Relaxed structures from a DFT study of pyridine adsorbed on fluorinated bixbyite In2O3(111), with 3.4 bridging F per nm²

They can include metastable forms and reference structures, such as a clean host or a free molecule. Learned potentials proposed many of the starting structures, and made any amorphous part.

A slab (C5F12H5In48NO66), relaxed in r2SCAN+rVV10 with the first 43 atoms held:
137
Lattice="14.3236 0 0 -7.1618 12.4046 0 0 0 30" pbc="T T F"
F 4.151 0.143 5.001
F 12.12 3.526 5
F 5.206 8.733 5
F -0.077 6.39 5.285
F 1.662 9.144 5.285
F -1.592 9.274 5.285
O 3.451 6.006 5.653
O -3.689 6.41 5.653
O 0.231 12.391 5.653
O 8.844 3.03 5.839
O 5.36 3.228 5.839
O 7.274 6.145 5.839
O 10.521 0.148 5.889
O 2.026 3.216 5.889
O 8.93 9.039 5.889
In -1.907 5.341 6.19
In 3.485 8.084 6.189
In -1.586 11.382 6.19
In 3.672 1.929 6.34
In 7.034 1.99 6.258
In 10.812 2.217 6.339
In 9.079 5.097 6.258
In 5.365 5.315 6.258
In 6.994 8.256 6.339
In -0.003 8.269 6.433
In 1.715 5.209 6.535
In -3.512 8.311 6.535
In 1.789 11.287 6.535
In 0.351 2.24 6.654
In -5.401 10.977 6.654
In 5.042 11.591 6.654
O 1.878 0.639 6.799
O 12.827 1.309 6.797
O 6.772 10.455 6.797
O -0.246 4.362 7.107
O 3.502 10.012 7.106
O -3.265 10.432 7.107
O 5.278 0.785 7.202
O 11.001 4.179 7.202
O 5.2 7.438 7.201
O -1.668 7.31 7.318
O 1.661 7.307 7.317
O -0.001 10.191 7.318
O 7.314 2.237 8.329
O 5.455 4.936 8.322
O 8.708 5.2 8.323
O 10.556 1.841 8.538
O 3.481 2.334 8.532
O 7.447 8.221 8.534
O 1.926 4.869 8.71
O -3.908 8.289 8.709
O 1.973 11.647 8.706
O 0.294 2.034 8.842
O -5.561 11.138 8.835
O 5.262 11.652 8.836
In 2.057 0.87 9.153
In 5.421 1.281 9.207
In 12.545 1.355 9.156
In 10.489 4.037 9.202
In 5.574 7.064 9.199
In 6.88 10.187 9.152
In -0.01 4.161 9.344
In -3.579 10.33 9.309
In 3.575 10.336 9.309
In 7.159 4.127 9.365
In 3.822 4.212 9.446
In 8.758 1.2 9.468
In 1.766 6.913 9.479
In 8.898 6.978 9.451
In -2.058 7.385 9.482
In 0.277 10.486 9.466
O -0.308 6.245 9.837
O 1.9 9.03 9.778
O -1.602 9.546 9.779
O -1.93 3.392 9.938
O 5.184 9.04 9.931
O -3.262 12.372 9.932
O 6.877 0.042 10.13
O 10.811 5.921 10.099
O 3.779 6.412 10.093
O 5.601 3.034 10.378
O 8.883 3.315 10.382
O 6.996 6.029 10.374
O 1.663 0.967 11.297
O 12.652 0.963 11.307
O 7.162 10.484 11.3
O 9.121 0.833 11.473
O 3.33 4.061 11.45
O 9.014 7.48 11.459
O -3.892 10.22 11.519
O 3.626 10.657 11.523
O 0.239 3.955 11.574
O 1.544 6.95 11.738
O -1.93 7.628 11.764
O 0.381 10.202 11.824
In 2.115 9.068 11.964
In -1.762 9.688 11.957
In -1.721 3.075 12.102
In -0.343 6.086 12.124
In 5.366 9.4 12.094
In -3.664 12.352 12.094
In -0.002 0.004 12.169
In 3.536 6.046 12.257
In 10.617 6.314 12.272
In 0.166 12.403 12.316
In 10.843 0.18 12.443
In 1.891 2.927 12.441
In 8.738 9.3 12.435
In 8.951 2.945 12.461
In 5.235 3.154 12.453
In 7.273 6.284 12.451
O -2.075 5.054 12.744
O 3.808 8.122 12.758
O -1.78 11.619 12.763
O 7.047 2.1 12.886
O 8.938 5.041 12.872
O 5.466 5.227 12.867
O 3.66 1.841 13.019
O 10.883 2.249 13.018
O 6.92 8.306 13.013
F 0.078 1.863 13.35
F -5.564 11.406 13.336
F 5.495 11.51 13.338
F 2.218 4.78 13.642
F -4.158 8.138 13.658
F 1.955 11.915 13.672
N -0.107 7.282 14.213
H -2.113 7.808 14.309
H 1.896 6.86 14.384
C 1.136 7.596 14.606
C -1.105 8.107 14.572
C -0.883 9.311 15.229
C 1.445 8.787 15.25
H 2.475 9.002 15.504
C 0.421 9.681 15.535
H -1.724 9.95 15.468
H 0.637 10.638 15.991

A slab (C5F12H5In48NO66), relaxed in r2SCAN+rVV10 with the first 43 atoms held:
137
Lattice="14.3236 0 0 -7.1618 12.4046 0 0 0 30" pbc="T T F"
F 4.151 0.143 5.001
F 12.12 3.526 5
F 5.206 8.733 5
F -0.077 6.39 5.285
F 1.662 9.144 5.285
F -1.592 9.274 5.285
O 3.451 6.006 5.653
O -3.689 6.41 5.653
O 0.231 12.391 5.653
O 8.844 3.03 5.839
O 5.36 3.228 5.839
O 7.274 6.145 5.839
O 10.521 0.148 5.889
O 2.026 3.216 5.889
O 8.93 9.039 5.889
In -1.907 5.341 6.19
In 3.485 8.084 6.189
In -1.586 11.382 6.19
In 3.672 1.929 6.34
In 7.034 1.99 6.258
In 10.812 2.217 6.339
In 9.079 5.097 6.258
In 5.365 5.315 6.258
In 6.994 8.256 6.339
In -0.003 8.269 6.433
In 1.715 5.209 6.535
In -3.512 8.311 6.535
In 1.789 11.287 6.535
In 0.351 2.24 6.654
In -5.401 10.977 6.654
In 5.042 11.591 6.654
O 1.878 0.639 6.799
O 12.827 1.309 6.797
O 6.772 10.455 6.797
O -0.246 4.362 7.107
O 3.502 10.012 7.106
O -3.265 10.432 7.107
O 5.278 0.785 7.202
O 11.001 4.179 7.202
O 5.2 7.438 7.201
O -1.668 7.31 7.318
O 1.661 7.307 7.317
O -0.001 10.191 7.318
O 7.308 2.261 8.323
O 5.439 4.949 8.329
O 8.707 5.21 8.322
O 10.555 1.842 8.534
O 3.475 2.34 8.539
O 7.44 8.219 8.532
O 1.935 4.871 8.706
O -3.912 8.298 8.71
O 1.968 11.641 8.709
O 0.294 2.019 8.837
O -5.551 11.13 8.841
O 5.262 11.649 8.835
In 2.059 0.86 9.156
In 5.41 1.3 9.202
In 12.541 1.35 9.153
In 10.49 4.042 9.2
In 5.558 7.066 9.206
In 6.884 10.185 9.153
In -0.001 4.138 9.31
In -3.557 10.33 9.343
In 3.571 10.336 9.309
In 8.753 1.206 9.45
In 7.153 4.139 9.365
In 8.895 6.986 9.447
In 3.819 4.217 9.468
In 1.779 6.919 9.466
In -2.061 7.416 9.479
In 0.259 10.491 9.482
O -0.294 6.242 9.778
O 1.904 9.017 9.78
O -1.604 9.546 9.837
O -1.928 3.393 9.932
O 5.181 9.04 9.932
O -3.262 12.377 9.937
O 6.881 0.078 10.098
O 10.822 5.923 10.095
O 3.757 6.425 10.13
O 5.589 3.052 10.382
O 8.881 3.329 10.374
O 6.986 6.034 10.378
O 1.667 0.964 11.307
O 12.658 0.957 11.3
O 7.165 10.478 11.297
O 9.13 0.856 11.458
O 0.253 3.933 11.522
O 3.321 4.087 11.473
O 9.01 7.487 11.451
O 3.633 10.663 11.519
O -3.86 10.218 11.573
O -1.916 7.59 11.737
O 1.481 6.973 11.823
O 0.405 10.259 11.764
In -0.367 6.037 11.962
In 2.107 9.086 11.96
In -1.706 3.056 12.095
In 5.365 9.399 12.095
In -1.727 9.656 12.124
In -3.641 12.356 12.102
In -7.159 12.401 12.17
In 7.318 0.051 12.268
In 3.495 6.058 12.315
In 10.628 6.318 12.26
In 10.844 0.186 12.434
In 1.894 2.922 12.444
In 8.75 9.3 12.443
In 8.965 2.961 12.451
In 5.234 3.178 12.461
In 7.273 6.291 12.453
O -1.75 11.672 12.743
O -2.033 5.044 12.76
O 3.788 8.135 12.763
O 7.056 2.141 12.87
O 8.953 5.055 12.867
O 5.455 5.25 12.886
O 3.666 1.853 13.018
O 10.892 2.257 13.012
O 6.924 8.312 13.02
F 0.056 1.888 13.338
F 5.496 11.517 13.336
F -5.589 11.403 13.35
F -4.125 8.09 13.64
F 2.176 4.753 13.672
F 1.966 11.939 13.659
N -0.813 8.868 14.217
H 0.57 10.41 14.327
H -2.098 7.27 14.367
C -1.097 7.611 14.591
C 0.377 9.374 14.577
C -0.173 6.784 15.216
C 1.354 8.62 15.214
H -0.446 5.765 15.456
C 1.092 7.285 15.499
H 2.306 9.076 15.455
H 1.849 6.649 15.94
